Relaxed point defects in SnSe (Cmcm)

Each is one defect in a periodic cell, named by the atoms that it adds and removes. Nearby atoms may have rearranged, and its site needn't be the most stable one. Unless it was free, the lattice is the bulk crystal's, which may come from another functional.

One interstitial H atom (HSe24Sn24, charge +1), loosely relaxed in r2SCAN+rVV10:
49
Lattice="0 11.7871 0 -6.3732 5.8935 8.4484 6.3732 5.8935 8.4484" pbc="T T T"
Sn 0.379 1.35 1.146
Se -0.149 4.042 1.075
Sn 1.644 4.578 3.204
Se 0.068 7.74 3.195
Sn -0.467 10.424 3.227
Se -2.03 13.666 3.194
Se 2.209 13.681 3.184
Se -0.129 4.028 5.306
Sn -1.707 7.203 5.292
Sn 2.477 7.237 5.331
Se -2.261 9.891 5.322
Se 1.992 9.924 5.297
Sn -3.804 13.124 5.286
Sn 0.434 13.128 5.275
Sn -4.869 10.553 7.342
Se 0.095 7.747 7.408
Se 4.331 7.745 7.401
Se -4.209 7.775 7.429
Sn -0.47 10.436 7.421
Sn 3.763 10.429 7.445
Se -2.041 13.638 7.425
Se 2.204 13.661 7.409
Sn -2.579 16.327 7.42
Sn 1.671 16.346 7.406
H -3.248 8.669 8.393
Sn 2.575 7.223 9.51
Se -2.231 9.83 9.524
Se 1.988 9.897 9.534
Sn -3.869 13.125 9.47
Sn 0.385 13.137 9.455
Sn 4.645 13.115 9.523
Se -4.366 15.805 9.536
Se 4.127 15.807 9.54
Se -0.107 15.851 9.523
Sn -1.511 7.075 9.615
Sn 3.769 10.458 11.647
Se 2.159 13.628 11.607
Sn 1.751 16.323 11.585
Sn -0.455 10.407 11.703
Se -2.049 13.609 11.654
Sn -2.595 16.314 11.651
Se 0.135 19.549 11.704
Sn 0.212 13.214 13.51
Se -0.155 15.882 13.689
Se -2.239 9.904 13.766
Se 1.99 9.908 13.768
Sn -1.722 19.003 13.782
Se 0.071 19.535 15.888
Sn -0.462 22.248 15.89

One interstitial H atom (HSe24Sn24, charge -1), relaxed in r2SCAN+rVV10:
49
Lattice="0 11.7871 0 -6.3732 5.8935 8.4484 6.3732 5.8935 8.4484" pbc="T T T"
Sn 0.354 1.368 1.053
Se -0.022 4.071 1.056
Sn -0.521 10.398 3.076
Sn 1.739 4.548 3.195
Se 0.165 7.742 3.213
Se 2.234 13.648 3.214
Se -1.966 13.856 3.208
Se -0.058 4.054 5.31
Sn -1.686 7.254 5.334
Sn 2.598 7.292 5.29
Se -2.214 9.939 5.253
Se 1.987 9.966 5.263
Sn 0.441 13.129 5.292
Sn -3.775 13.193 5.264
Se -4.142 7.751 7.348
Se 0.121 7.742 7.409
Se 4.406 7.958 7.36
Sn -4.634 10.436 7.377
Sn -0.424 10.417 7.378
Sn 3.729 10.578 7.414
Se -2.014 13.714 7.38
Se 2.236 13.675 7.377
Sn -2.588 16.384 7.393
Sn 1.635 16.377 7.45
Sn 2.968 6.95 9.505
Sn -1.652 7.224 9.498
Se -2.212 9.911 9.5
Se 1.99 10.153 9.501
Sn 4.897 12.87 9.502
Sn 0.581 12.966 9.501
Sn -3.756 13.143 9.495
Se 4.146 15.433 9.501
Se -4.339 15.822 9.5
Se -0.118 15.791 9.501
H 4.523 17.808 9.518
Sn -0.419 10.417 11.634
Sn 3.729 10.581 11.593
Se -2.016 13.706 11.629
Se 2.23 13.675 11.636
Sn -2.586 16.376 11.62
Sn 1.636 16.377 11.563
Se 0.116 19.527 11.605
Se -2.206 9.938 13.748
Se 1.987 9.975 13.735
Sn 0.431 13.136 13.712
Se -0.061 15.847 13.696
Sn -1.691 19.037 13.669
Se 0.165 19.527 15.798
Sn -0.517 22.181 15.936

One interstitial H atom (HSe24Sn24, atomic moments summing to 0.5 μB), relaxed in r2SCAN+rVV10:
49
Lattice="0 11.7871 0 -6.3732 5.8935 8.4484 6.3732 5.8935 8.4484" pbc="T T T"
Sn 0.465 1.157 1.043
Se -0.077 4.137 1.056
H 0.074 5.66 1.055
Se 0.073 7.727 3.143
Se 2.201 13.608 3.138
Sn -0.373 10.407 3.172
Se -1.994 13.664 3.155
Sn 1.77 4.502 3.262
Sn -3.8 13.136 5.249
Se -0.082 4.03 5.295
Sn -1.686 7.232 5.278
Sn 2.562 7.255 5.3
Se -2.229 9.922 5.278
Se 2.035 9.934 5.28
Sn 0.413 13.134 5.271
Sn -4.602 10.393 7.31
Se -4.173 7.716 7.412
Se 0.101 7.767 7.382
Se 4.38 7.768 7.41
Sn -0.443 10.443 7.4
Sn 3.816 10.448 7.427
Se -2.038 13.638 7.387
Se 2.212 13.633 7.399
Sn -2.541 16.326 7.387
Sn 1.709 16.324 7.412
Sn -1.675 7.249 9.498
Sn 2.605 7.203 9.502
Se -2.227 9.929 9.498
Se 2.011 9.892 9.501
Sn 0.393 13.141 9.494
Sn -3.881 13.168 9.497
Sn 4.556 13.226 9.496
Se -4.348 15.849 9.506
Se -0.096 15.826 9.502
Se 4.178 15.92 9.504
Sn -0.446 10.445 11.613
Sn 3.809 10.451 11.597
Se -2.041 13.635 11.624
Se 2.21 13.628 11.611
Sn -2.533 16.327 11.63
Sn 1.718 16.319 11.602
Se 0.102 19.556 11.626
Se -2.235 9.919 13.718
Se 2.029 9.92 13.724
Sn 0.4 13.141 13.715
Se -0.082 15.825 13.709
Sn -1.677 19.019 13.719
Sn -0.386 22.205 15.84
Se 0.074 19.525 15.871

As in place of one Se atom (AsSe23Sn24, charge +1), relaxed in r2SCAN+rVV10:
48
Lattice="0 11.7871 0 -6.3732 5.8935 8.4484 6.3732 5.8935 8.4484" pbc="T T T"
Sn 0.523 1.356 1.05
As -0.257 3.942 1.063
Sn 1.494 4.577 3.098
Se 0.116 7.839 3.146
Sn -0.491 10.507 3.157
Se -2.01 13.678 3.175
Se 2.246 13.734 3.16
Se -0.128 3.991 5.267
Sn -1.63 7.248 5.259
Sn 2.603 7.205 5.253
Se -2.244 9.929 5.251
Se 1.993 9.875 5.263
Sn -3.768 13.102 5.307
Sn 0.484 13.106 5.255
Se 0.126 7.826 7.385
Se 4.362 7.78 7.398
Se -4.127 7.85 7.399
Sn -0.519 10.485 7.388
Sn 3.773 10.472 7.443
Se -1.995 13.677 7.394
Se 2.222 13.694 7.379
Sn -2.617 16.363 7.4
Sn 1.648 16.366 7.385
Sn -4.886 10.474 7.474
Sn -1.613 7.236 9.501
Sn 2.617 7.21 9.505
Se -2.252 9.92 9.502
Se 1.975 9.878 9.506
Sn -3.749 13.085 9.506
Sn 0.464 13.126 9.5
Sn 4.713 13.144 9.498
Se -4.359 15.741 9.505
Se -0.107 15.801 9.504
Se 4.114 15.828 9.503
Sn -0.517 10.486 11.627
Sn 3.767 10.478 11.587
Se -1.992 13.678 11.626
Se 2.22 13.694 11.635
Sn -2.619 16.365 11.626
Sn 1.646 16.365 11.635
Se 0.125 19.612 11.634
Se 1.993 9.874 13.747
Sn 0.479 13.108 13.745
Se -0.129 15.781 13.745
Sn -1.636 19.041 13.741
Se -2.243 9.938 13.755
Se 0.116 19.628 15.865
Sn -0.489 22.297 15.864

As in place of one Se atom (AsSe23Sn24, atomic moments summing to 0.7 μB), relaxed in r2SCAN+rVV10:
48
Lattice="0 11.7871 0 -6.3732 5.8935 8.4484 6.3732 5.8935 8.4484" pbc="T T T"
Sn 0.501 1.368 1.043
As -0.237 3.967 1.056
Sn 1.533 4.565 3.089
Se 0.108 7.776 3.144
Sn -0.435 10.461 3.163
Se -2.016 13.637 3.18
Se 2.251 13.696 3.162
Sn 2.58 7.209 5.245
Sn 0.476 13.115 5.249
Se -0.113 4.006 5.271
Sn -1.661 7.245 5.261
Se -2.218 9.929 5.254
Se 2.015 9.892 5.259
Sn -3.798 13.11 5.301
Se 4.358 7.743 7.383
Se -4.122 7.811 7.391
Se 0.119 7.779 7.383
Sn -0.47 10.452 7.386
Se -2.002 13.651 7.396
Se 2.231 13.662 7.378
Sn -2.579 16.34 7.386
Sn 1.684 16.339 7.382
Sn 3.841 10.436 7.451
Sn -4.847 10.461 7.476
Sn -1.644 7.235 9.495
Sn 2.593 7.216 9.498
Se -2.227 9.922 9.498
Se 2.008 9.893 9.5
Sn -3.778 13.099 9.499
Sn 0.453 13.134 9.495
Sn 4.69 13.145 9.492
Se -4.343 15.767 9.499
Se -0.088 15.815 9.5
Se 4.147 15.826 9.498
Sn 3.84 10.437 11.562
Sn -0.469 10.451 11.623
Se -1.998 13.653 11.613
Se 2.23 13.663 11.628
Sn -2.583 16.341 11.631
Sn 1.682 16.34 11.632
Se 0.117 19.565 11.625
Se -2.219 9.936 13.744
Se 2.018 9.897 13.739
Sn 0.473 13.115 13.742
Se -0.113 15.794 13.73
Sn -1.668 19.038 13.727
Sn -0.432 22.248 15.848
Se 0.108 19.562 15.856

As in place of one Se atom (AsSe63Sn64, charge -1), relaxed in r2SCAN+rVV10:
128
Lattice="8.4976 -11.7871 -8.4484 -8.4976 -11.7871 -8.4484 8.4976 11.7871 -8.4484" pbc="T T T"
Sn 8.689 -10.324 -24.287
Se 6.367 -10.083 -22.163
Se 6.357 -13.536 -20.07
Sn 8.738 -10.355 -20.08
Se 8.464 -7.644 -20.051
Sn 6.586 -4.476 -20.07
Sn 10.867 -4.511 -20.09
Sn 4.453 -10.346 -20.05
Se 4.219 -7.645 -20.042
Sn 4.01 -13.216 -17.959
Se 2.115 -10.067 -17.956
Sn 1.94 -7.345 -17.976
Sn 6.13 -7.332 -17.98
Sn 10.394 -7.332 -17.96
Se 8.504 -4.161 -17.954
Se 12.762 -4.161 -17.952
Se 4.261 -4.147 -17.953
Sn 1.778 -19.084 -17.868
Se 4.271 -15.933 -17.948
Se 6.38 -10.052 -17.939
As -0.101 -19.426 -15.841
Sn 2.382 -16.263 -15.839
Se 2.108 -13.551 -15.84
Se 6.362 -13.546 -15.841
Sn 4.47 -10.368 -15.839
Sn 0.203 -10.339 -15.839
Sn 8.717 -10.344 -15.839
Se 4.221 -7.655 -15.841
Se 0.006 -7.644 -15.841
Se 8.494 -7.638 -15.841
Sn 2.35 -4.482 -15.838
Sn 6.61 -4.487 -15.839
Sn 10.85 -4.47 -15.839
Se 2.107 -1.771 -15.84
Se 6.36 -1.762 -15.84
Se 10.6 -1.76 -15.839
Se 14.846 -1.768 -15.84
Sn 4.443 1.439 -15.838
Sn 8.708 1.439 -15.839
Sn 12.955 1.403 -15.84
Sn -2.252 -19.146 -13.836
Sn 1.778 -19.083 -13.816
Sn -0.231 -1.388 -13.777
Se 0.011 -15.93 -13.725
Se 4.27 -15.932 -13.731
Sn -0.245 -13.212 -13.737
Sn 4.01 -13.215 -13.722
Se -2.113 -10.055 -13.723
Se 2.115 -10.067 -13.725
Se 6.38 -10.051 -13.74
Sn -2.333 -7.333 -13.725
Sn 1.942 -7.345 -13.705
Sn 6.129 -7.332 -13.703
Sn 10.394 -7.332 -13.724
Se 8.504 -4.162 -13.725
Se 12.762 -4.161 -13.728
Se 0.016 -4.121 -13.737
Se 4.261 -4.147 -13.726
Sn 4.016 -1.433 -13.726
Sn 8.27 -1.449 -13.732
Sn 12.5 -1.448 -13.705
Se 6.369 1.75 -13.739
Se 10.632 1.735 -13.732
Se 2.138 1.769 -13.718
Se 2.107 -13.569 -11.623
Se -2.145 -13.541 -11.614
Se 6.357 -13.536 -11.611
Sn 0.215 -10.362 -11.616
Sn 8.739 -10.355 -11.599
Sn -4.046 -10.337 -11.602
Sn 4.452 -10.35 -11.629
Se -0.005 -7.651 -11.603
Se -4.241 -7.627 -11.639
Se 4.218 -7.648 -11.64
Se 8.465 -7.644 -11.631
Sn -1.883 -4.462 -11.64
Sn 2.359 -4.467 -11.606
Sn 6.586 -4.477 -11.606
Sn 10.868 -4.51 -11.588
Se 2.11 -1.754 -11.618
Se 6.353 -1.754 -11.618
Se 10.604 -1.781 -11.609
Sn 4.45 1.448 -11.627
Sn 8.713 1.425 -11.616
Se 8.492 4.136 -11.631
Se 4.257 4.16 -11.594
Sn 6.615 7.324 -11.589
Sn 10.857 7.32 -11.622
Sn -4.482 -13.221 -9.507
Sn -0.228 -13.236 -9.501
Sn 4.002 -13.235 -9.528
Se 2.133 -10.052 -9.501
Se 6.367 -10.083 -9.519
Se -6.359 -10.019 -9.514
Se -2.128 -10.037 -9.492
Sn -2.378 -7.32 -9.508
Sn 1.912 -7.336 -9.508
Se 0.018 -4.143 -9.509
Se 4.259 -4.134 -9.506
Se 8.51 -4.143 -9.506
Sn -0.236 -1.424 -9.511
Sn 4.006 -1.422 -9.515
Sn 8.253 -1.424 -9.495
Se 2.138 1.742 -9.507
Se 6.384 1.733 -9.509
Sn 6.164 4.456 -9.511
Se 8.515 7.666 -9.495
Sn 6.247 -7.361 -9.398
Se 4.243 -7.666 -7.393
Se -4.282 -7.633 -7.391
Se 0.001 -7.635 -7.392
Sn -1.872 -4.478 -7.39
Sn 2.357 -4.453 -7.389
Sn 6.643 -4.501 -7.39
Se 6.36 -1.78 -7.392
Se 2.106 -1.744 -7.392
Sn 4.476 1.434 -7.391
Se 4.246 4.146 -7.393
Sn 6.612 7.297 -7.391
Sn -2.377 -7.319 -5.276
Sn 1.912 -7.336 -5.278
Se 0.018 -4.143 -5.273
Se 4.259 -4.133 -5.275
Sn -0.236 -1.424 -5.274
Sn 4.007 -1.422 -5.27
Se 2.139 1.742 -5.277
Se 2.11 -1.753 -3.165
Sn -0.232 -1.388 -1.01
